Relaxed structures from a DFT study of randomly placed Si atoms on Nb sites in NbSi2 (P6222); 12.2 per 100 lattice sites, or 37% of the Nb sites

They can include metastable forms, forms that only their symmetry keeps from distorting, and reference structures, such as a clean host or a free molecule. Many lattices were held, and may come from another functional. Learned potentials proposed many of the starting structures, and made any amorphous part.

A periodic cell (40 Nb and 149 Si atoms), relaxed in PBEsol with the lattice free:
189
Lattice="-12.0217 4.2945 0.05 2.4191 4.1777 -13.3227 -7.0885 -12.6023 -6.653" pbc="T T T"
Si -13.206 -5.281 -19.359
Nb -10.701 -6.406 -18.999
Nb -5.857 -6.298 -18.912
Si -8.382 -4.914 -18.892
Si -10.747 -3.689 -18.721
Si -15.809 -3.793 -18.178
Si -12.371 -2.516 -17.23
Si -9.059 -7.116 -16.871
Si -7.282 -5.484 -16.657
Si -2.34 -2.784 -16.674
Si -10.922 -5.498 -16.622
Nb -4.858 -4.16 -16.583
Si -7.117 -2.785 -16.589
Si -4.76 -1.36 -16.635
Si -9.616 -1.073 -16.565
Si -14.432 -0.989 -16.597
Nb -7.159 0.031 -16.618
Nb -11.987 0.087 -16.612
Si -5.153 -6.901 -16.432
Si -9.549 -3.488 -16.318
Si -14.411 -3.375 -16.287
Si -6.714 -8.759 -15.921
Si -10.582 -8.063 -15.222
Si -15.031 -5.175 -14.817
Si -11.826 -4.072 -14.82
Nb -12.588 -6.426 -14.687
Nb -3.507 2.116 -14.575
Si -10.806 3.662 -14.571
Si -1.11 0.658 -14.533
Nb -8.352 2.182 -14.495
Nb -3.608 -6.1 -14.441
Si -3.515 -3.368 -14.426
Nb -1.128 -2.107 -14.43
Nb -5.955 -2.027 -14.399
Si -8.364 -0.601 -14.397
Si -3.599 -0.623 -14.426
Si -13.232 -0.515 -14.401
Si -10.694 0.791 -14.439
Si -8.398 4.875 -14.405
Si -5.883 -4.671 -14.257
Nb -10.701 -1.908 -14.292
Si -5.903 0.793 -14.335
Si -5.921 3.287 -14.256
Si -8.299 -3.378 -14.234
Si -8.463 -8.656 -14.114
Si -8.025 -5.924 -14.078
Si -5.205 -8.038 -14.012
Si -13.402 -2.787 -13.602
Si -10.258 -6.532 -13.317
Si -11.064 2.422 -12.588
Si -12.474 -5.148 -12.408
Nb -1.05 2.075 -12.39
Si -10.462 -8.834 -12.279
Si -13.119 -7.662 -12.326
Si -1.208 -0.585 -12.278
Si -8.109 0.809 -12.293
Si -3.413 0.855 -12.275
Si -3.377 3.452 -12.281
Si 1.159 3.501 -12.339
Si -6.262 4.829 -12.301
Si -1.103 4.798 -12.321
Si -10.796 4.96 -12.302
Nb -6.015 -6.235 -12.16
Si -3.603 -4.602 -12.236
Si -10.675 -3.531 -12.153
Si -5.915 -0.557 -12.228
Si -13.327 0.741 -12.169
Si -8.224 3.428 -12.174
Nb -8.474 6.277 -12.229
Si -5.942 -3.314 -12.089
Nb -8.233 -1.883 -12.056
Nb -3.511 -1.931 -12.125
Si -10.449 -0.422 -12.107
Si -8.244 -4.681 -11.992
Si -5.961 -8.953 -11.888
Si -15.334 -2.72 -11.946
Si -12.489 -1.814 -11.744
Si -16.18 -6.201 -11.545
Si -8.048 -7.834 -11.389
Si -14.421 -4.72 -11.09
Si -9.804 1.554 -10.607
Si -6.72 1.661 -10.524
Si -4.97 4.869 -10.394
Si -4.442 2.319 -10.322
Si -9.76 -10.258 -10.213
Nb -11.958 -8.444 -10.064
Si -4.446 -0.156 -10.119
Si 0.008 1.101 -10.121
Si -11.837 2.688 -10.072
Si -14.272 -7.062 -9.989
Si -9.716 -6.846 -9.951
Si -11.84 -5.677 -10.024
Si -2.401 -3.119 -9.988
Si -14.463 -1.347 -10.02
Si -2.095 -0.715 -9.983
Nb -11.996 0.006 -9.982
Si -1.906 2.791 -10
Nb -9.627 4.19 -10.046
Si -7.299 5.613 -9.958
Si -4.858 -6.856 -9.93
Si -7.163 -5.601 -9.864
Nb -4.793 -4.135 -9.898
Si -12 -3.159 -9.857
Si -7.158 -3.03 -9.894
Si -9.728 -1.451 -9.945
Si -9.661 6.822 -9.914
Nb -9.538 -4.155 -9.84
Si -7.308 -0.557 -9.795
Si -7.05 -8.97 -9.48
Si -17.083 -5.957 -8.965
Si -7.556 3.112 -8.855
Si -15.15 -4.535 -8.785
Si -5.365 -1.884 -8.649
Si -1.07 0.665 -7.909
Si -10.931 3.497 -7.859
Nb -10.696 -10.472 -7.821
Si -15.455 -7.826 -7.808
Si -10.725 -7.692 -7.771
Si -6.086 -7.5 -7.805
Nb -3.583 -6.339 -7.796
Si -13.246 -0.689 -7.769
Si -3.315 -0.604 -7.778
Si -10.822 0.6 -7.75
Nb -13.169 2.116 -7.813
Nb -3.323 2.075 -7.824
Si -13.032 -8.963 -7.721
Si -8.543 -8.939 -7.665
Nb -13.214 -6.293 -7.683
Si -10.824 -4.871 -7.651
Si -6.082 -4.792 -7.697
Si -3.451 -3.612 -7.734
Si -13.225 -3.525 -7.705
Nb -10.798 -2.103 -7.714
Si -8.512 -0.672 -7.728
Si -9.185 5.315 -7.667
Nb -8.437 -6.196 -7.64
Si -8.321 -3.489 -7.648
Si -5.531 3.468 -7.61
Si -8.734 1.761 -7.325
Si 0.862 2.343 -7.339
Si -18.034 -6.62 -6.882
Si -5.456 1.1 -6.725
Si -5.966 -1.212 -6.472
Si -15.472 -5.952 -6.123
Si -8.388 3.995 -5.754
Si -1.126 -0.731 -5.654
Si -3.507 -4.931 -5.564
Si -15.673 -3.475 -5.563
Si -5.968 -3.474 -5.557
Si -13.188 0.682 -5.596
Nb -1.099 2.115 -5.645
Nb -10.724 2.162 -5.597
Si -5.998 -8.937 -5.492
Si -8.465 -7.684 -5.492
Nb -5.983 -6.281 -5.532
Si -13.108 -4.795 -5.516
Si -8.355 -4.847 -5.472
Si -10.842 -3.508 -5.507
Nb -13.18 -2.064 -5.549
Nb -3.459 -2.116 -5.54
Nb -8.337 -2.013 -5.496
Si -10.699 -0.638 -5.549
Si -3.38 0.672 -5.46
Si -11.028 4.81 -5.537
Nb -10.882 -6.325 -5.399
Si -8.344 0.688 -5.179
Si -6.447 2.427 -5.051
Si -4.751 -1.29 -3.488
Si -4.878 1.274 -3.479
Nb -4.76 -4.221 -3.37
Si -2.335 -3.148 -3.409
Si -7.155 -3.032 -3.358
Si -14.4 -1.361 -3.355
Si -2.216 -0.714 -3.398
Nb -11.918 0.047 -3.376
Nb -9.656 4.318 -3.408
Si -11.961 -2.725 -3.349
Si -9.601 -1.357 -3.334
Si -7.179 -0.554 -3.28
Si -0.091 1.195 -3.316
Si -11.838 2.787 -3.32
Si -9.56 1.577 -3.201
Si -7.427 3.074 -2.968
Si -3.519 -0.644 -1.277
Si -5.764 0.561 -1.198
Si -1.219 0.714 -1.214
Si -7.874 1.602 -1.157
Nb -13.208 2.179 -1.212
Si -10.864 3.569 -1.091

A periodic cell (40 Nb and 149 Si atoms), relaxed in PBEsol with the lattice free:
189
Lattice="-2.3447 4.0569 13.2863 12.1315 -4.2069 6.7668 7.2396 12.4362 -0.0471" pbc="T T T"
Si 7.708 9.874 1.011
Si 5.637 8.697 1.131
Si 1.096 0.026 1.269
Si 3.982 5.246 1.454
Si 4.256 2.869 1.926
Si 9.398 9.775 2.672
Si 4.705 6.925 3.249
Nb 7.113 8.292 3.238
Si 0.007 1.4 3.272
Si 2.351 2.753 3.343
Si 4.776 9.709 3.336
Si 2.405 5.46 3.372
Nb 12.146 8.376 3.418
Si 4.862 -1.367 3.501
Nb 2.419 -0.102 3.491
Nb 7.272 -0.032 3.475
Nb 9.692 4.021 3.531
Si 7.044 11.016 3.452
Si 4.833 1.237 3.594
Si 7.032 3.357 3.687
Si 7.623 5.79 3.835
Si 9.602 7.73 4.069
Si 10.357 10.15 4.964
Si 6.114 13.258 5.418
Nb 1.249 2.02 5.539
Si 3.681 3.479 5.478
Si 5.893 4.8 5.511
Si 13.987 5.675 5.534
Si 5.98 7.516 5.485
Si 11.238 4.604 5.644
Si 1.303 4.759 5.592
Nb 3.614 6.147 5.562
Si 12.062 6.994 5.601
Si 15.735 7.573 5.559
Si 3.823 8.801 5.576
Si 13.439 9.008 5.604
Si 8.274 11.71 5.579
Nb 8.611 -2.156 5.729
Si 6.031 -0.692 5.726
Si 10.919 -0.694 5.714
Si 8.546 0.591 5.685
Nb 10.95 1.994 5.704
Si 13.372 3.211 5.654
Si 8.557 3.297 5.734
Si 9.165 5.811 5.699
Si 8.211 9.005 5.725
Si 3.616 0.837 5.763
Nb 6.077 2.057 5.753
Si 6.084 10.51 5.949
Si 10.969 11.242 7.072
Si 12.531 -1.256 7.734
Nb 15.634 6.094 7.743
Si 8.523 7.489 7.665
Si 8.491 13.1 7.665
Si 4.237 2.295 7.833
Si 1.415 3.402 7.786
Si 6.359 3.606 7.802
Si 3.647 4.799 7.82
Nb 1.323 6.137 7.838
Nb 6.093 6.226 7.8
Nb 10.876 6.152 7.799
Si 3.703 7.526 7.814
Si 13.26 7.455 7.802
Si 18.152 7.469 7.845
Si 15.435 8.733 7.792
Si 5.96 8.864 7.801
Si 10.999 8.857 7.838
Nb 6.206 14.499 7.788
Si 10.386 -2.506 7.852
Si 8.588 -0.672 7.892
Si 6.235 0.572 7.89
Si 10.913 0.678 7.94
Nb 8.552 2.013 7.926
Nb 13.312 2 7.944
Si 11.003 3.388 7.909
Si 15.564 3.447 7.917
Si 13.258 4.717 7.864
Si 8.5 4.808 7.876
Nb 13.335 10.311 7.861
Si 6.437 11.841 7.914
Si 8.611 10.013 8.149
Si 4.063 10.087 8.712
Si 10.242 12.711 9.164
Si 12.024 5.328 9.948
Nb 16.916 8.299 9.939
Si 5.027 1.303 10.043
Si 2.573 2.782 10.025
Si 7.303 2.777 10.048
Nb 0.174 4.086 10.042
Si 2.576 5.494 10.043
Si 7.276 5.471 10.043
Si 4.859 6.889 10.001
Si 9.74 6.909 10.034
Si 14.577 6.923 9.991
Nb 2.471 8.212 10.011
Nb 7.369 8.249 9.958
Nb 4.904 12.338 9.995
Si 7.287 13.765 10.033
Si 9.813 -1.381 10.1
Nb 7.374 -0.056 10.132
Nb 12.203 -0.078 10.113
Si 9.793 1.266 10.099
Nb 4.924 4.096 10.06
Nb 9.744 4.071 10.114
Nb 12.161 8.204 10.107
Si 9.814 9.442 10.141
Si 14.556 9.584 10.103
Si 7.199 10.915 10.126
Si 12.186 11.039 10.052
Si 12.118 2.671 10.218
Nb 14.462 4.163 10.21
Si 5.24 9.671 10.934
Si 9.103 11.965 11.119
Si 13.046 6.281 11.815
Si 8.278 3.666 12.118
Si 10.483 2.483 12.21
Si 3.737 3.172 12.245
Nb 8.512 6.196 12.219
Si 6.131 7.496 12.234
Si 1.118 7.601 12.204
Si 6.27 13.074 12.213
Nb 8.616 14.442 12.168
Si 11.005 -0.709 12.337
Si 8.648 0.584 12.296
Nb 6.145 1.98 12.272
Si -1.013 3.241 12.27
Si 1.458 4.628 12.255
Si 6.12 4.919 12.334
Si 10.806 7.616 12.321
Si 16.123 7.581 12.304
Si 8.535 8.864 12.253
Si 13.333 9.149 12.276
Nb 10.931 10.33 12.27
Nb 15.818 10.375 12.313
Si 3.732 11.396 12.293
Si 13.329 11.684 12.264
Si 10.982 13.002 12.313
Si 13.31 3.285 12.374
Si 3.649 8.226 12.353
Si 10.924 5.023 12.485
Si 3.734 5.687 12.473
Si 6.576 10.721 12.875
Si 14.631 6.235 13.619
Si 0.261 6.024 13.779
Si 8.798 10.716 13.885
Si 8.05 2.327 13.972
Si 11.246 0.57 14.447
Si 6.039 3.638 14.45
Si 6.445 8.591 14.378
Si 8.67 13.117 14.352
Si 6.042 0.667 14.547
Si 1.368 3.342 14.536
Si 11 3.256 14.501
Si 8.479 4.88 14.521
Si 8.771 7.542 14.542
Si 13.506 8.356 14.533
Si 16.007 8.823 14.488
Si 13.97 10.735 14.515
Si 11.108 11.708 14.5
Si 8.95 -0.677 14.6
Nb 3.783 1.963 14.565
Si 3.472 4.637 14.609
Si 13.211 4.563 14.628
Si 10.895 8.803 14.563
Si 4.882 10.679 14.577
Si 3.936 8.399 14.753
Si 11.139 6.05 15.013
Si 5.844 6.202 15.212
Si 9.323 1.553 15.686
Si 8.922 10.025 16.236
Nb 14.642 12.268 16.637
Nb 9.807 4.015 16.75
Si 14.611 9.477 16.725
Si 12.141 10.901 16.695
Si 12.252 13.675 16.732
Si 7.35 2.681 16.751
Si 12.248 2.658 16.807
Si 7.392 5.311 16.831
Si 9.768 6.918 16.832
Nb 12.26 8.106 16.775
Si 17.099 10.97 16.8
Si 12.242 5.26 16.948
Si 14.532 6.806 16.897
Si 10.394 1.43 17.842
Si 13.747 8.565 18.934
Si 8.557 0.377 18.991
Nb 15.868 10.083 18.962
Si 11.004 4.554 19.086
Nb 13.426 5.975 19.076

A periodic cell (40 Nb and 149 Si atoms), relaxed in PBEsol with the lattice free:
189
Lattice="-4.9044 0.0865 13.3064 12.0879 -4.0891 6.5626 7.3075 12.5302 0.0643" pbc="T T T"
Si 3.764 5.24 0.577
Si 1.162 0.786 1.109
Si 1.756 3.576 1.115
Si 6.177 9.249 1.082
Nb 8.571 10.585 1.192
Si 3.682 1.84 1.573
Si 5.532 4.414 2.852
Si 7.386 2.827 3.245
Si 7.5 5.781 3.246
Si 4.901 -1.26 3.33
Nb 7.313 0.108 3.338
Si 4.989 7.242 3.299
Si 9.794 7.169 3.325
Nb 7.385 8.485 3.341
Si 4.975 9.776 3.315
Nb 2.465 0.072 3.356
Nb 9.712 4.181 3.354
Si 9.782 9.774 3.397
Si 7.334 11.293 3.362
Si 4.913 1.292 3.556
Si 2.227 5.716 3.594
Si 2.203 2.669 3.698
Si 0.162 1.322 3.825
Si 3.958 4.03 4.425
Nb 8.481 -2.12 5.39
Si 10.457 2.422 5.358
Si 6.873 1.66 5.497
Si 8.248 3.732 5.492
Si 6.163 5.074 5.465
Si 10.913 5.057 5.495
Nb 13.282 6.335 5.51
Nb 3.857 6.421 5.503
Nb 8.552 6.361 5.486
Si 15.605 7.731 5.484
Si 6.174 7.756 5.548
Si 10.897 7.783 5.54
Si 3.944 9.026 5.544
Si 13.406 9.08 5.532
Nb 6.134 10.487 5.548
Si 6.131 -0.814 5.572
Si 8.992 0.409 5.556
Si -1.253 0.626 5.581
Si 12.507 0.752 5.647
Nb 11.027 10.525 5.618
Si 1.218 -0.864 5.688
Si 3.127 0.828 5.746
Si 1.062 3.441 5.739
Si 12.972 3.733 5.655
Si 8.562 9.174 5.651
Si 4.76 2.524 6.067
Si 10.837 -1.15 6.28
Si 1.829 5.427 6.691
Si 4.11 4.563 7.368
Nb 8.644 2.191 7.555
Si 18.23 7.717 7.59
Si 7.525 -1.213 7.659
Si 1.47 0.582 7.705
Si 6.048 0.863 7.746
Si 11.063 0.96 7.698
Si 11.047 3.574 7.674
Si 15.846 3.627 7.687
Si 8.6 4.904 7.728
Nb 10.935 6.349 7.745
Nb 15.761 6.404 7.735
Si 8.507 7.678 7.729
Si 13.399 7.719 7.697
Si 10.475 9.038 7.748
Si 15.775 9.004 7.669
Nb 3.589 10.467 7.71
Si 6.102 11.763 7.747
Si 3.83 -0.357 7.781
Nb 13.441 2.197 7.786
Si 0.251 2.678 7.836
Si 13.326 5.019 7.793
Nb 6.209 6.315 7.803
Si 3.886 7.716 7.793
Si 6.034 9.063 7.805
Si 12.685 10.15 7.778
Si 6.365 3.574 7.967
Si 11.105 -2.159 8.389
Si 2.384 4.998 9.082
Si 0.141 -0.649 9.656
Si 9.757 1.253 9.759
Si 12.297 3.277 9.849
Si 4.586 3.533 9.809
Si 4.461 6.032 9.8
Nb 12.114 8.504 9.801
Si 7.259 -2.696 9.862
Nb 7.362 0.038 9.901
Nb 12.125 0.026 9.926
Nb -2.475 0.172 9.902
Si 2.293 2.724 9.906
Nb 9.849 4.185 9.946
Nb 0.001 4.281 9.93
Nb 14.676 4.382 9.906
Nb 16.967 8.487 9.903
Si 7.232 9.587 9.935
Si 9.751 10.078 9.881
Si 4.888 -1.338 9.98
Si 9.65 -1.256 10.006
Si 7.151 4.975 9.991
Si 14.486 7.122 9.981
Nb 2.572 0.129 10.105
Si -0.299 1.692 10.141
Si 7.647 2.624 10.083
Si 12.238 5.798 10.087
Si 9.805 6.868 10.054
Si 7.4 7.328 10.072
Si 4.729 9.931 10.052
Si 5.048 1.231 10.188
Si 3.077 8.087 10.278
Si 11.467 2.032 11.684
Si 10.673 8.638 11.901
Si 5.772 5.07 12.042
Si 1.261 5.156 12.041
Si 6.024 -0.62 12.093
Si 13.497 3.502 12.142
Si 3.407 3.824 12.111
Si 15.704 7.837 12.112
Si 1.231 7.862 12.15
Si 13.31 9.199 12.111
Nb 8.469 -2.022 12.18
Si 3.041 -1.514 12.233
Si 10.674 -0.424 12.163
Si 0.911 -0.334 12.171
Si 8.364 0.727 12.192
Nb 1.175 2.275 12.178
Si 9.352 3.082 12.218
Si -1.244 3.51 12.245
Si 5.829 7.982 12.166
Si 8.33 9.177 12.241
Nb 6.081 10.665 12.192
Si 3.733 0.859 12.266
Si -1.371 0.969 12.321
Si 5.635 2.637 12.253
Si 9.972 5.498 12.279
Si 13.765 5.954 12.299
Nb 3.617 6.533 12.292
Si 3.667 9.347 12.301
Si 3.594 12.071 12.268
Si 7.88 6.623 12.495
Si 10.945 7.017 13.928
Si 1.47 3.733 14.145
Si 10.191 -2.349 14.216
Si 6.06 0.838 14.161
Si 10.796 0.976 14.2
Si 8.104 -3.551 14.31
Si 10.6 3.773 14.282
Si 13.291 7.751 14.264
Nb 6.018 -1.955 14.397
Si 3.679 -0.503 14.409
Si 1.163 0.869 14.425
Nb 8.368 2.195 14.393
Nb 3.724 2.286 14.354
Si 6.069 3.685 14.422
Si 3.64 5.044 14.415
Nb 1.234 6.437 14.417
Nb 6.055 6.445 14.398
Si 6.01 9.215 14.43
Si 10.923 9.443 14.441
Nb 8.493 10.639 14.427
Si -1.202 -0.572 14.451
Si 8.346 -0.468 14.485
Si 8.272 4.897 14.45
Si 3.736 7.919 14.457
Si 8.556 7.891 14.457
Si 12.623 2.485 14.883
Si 13.72 4.712 15.157
Si 11.591 5.658 15.868
Si 9.682 1.402 16.416
Si 4.684 -1.374 16.536
Si 9.662 -1.127 16.521
Si 7.144 -2.906 16.565
Si 6.929 -0.334 16.601
Si 4.868 1.364 16.576
Si 7.19 2.974 16.583
Si 7.188 5.655 16.617
Si 9.648 7.012 16.623
Si 14.512 7.102 16.621
Nb 12.082 8.327 16.613
Nb 7.272 8.495 16.625
Si 9.668 9.753 16.605
Nb 9.526 4.232 16.71
Si 11.756 2.802 17.163
Si 12.659 6.229 18.249
Si 9.737 2.191 18.632
Nb 8.324 -1.781 18.663
Si 5.984 -3.388 18.777
Si 10.654 4.969 18.904
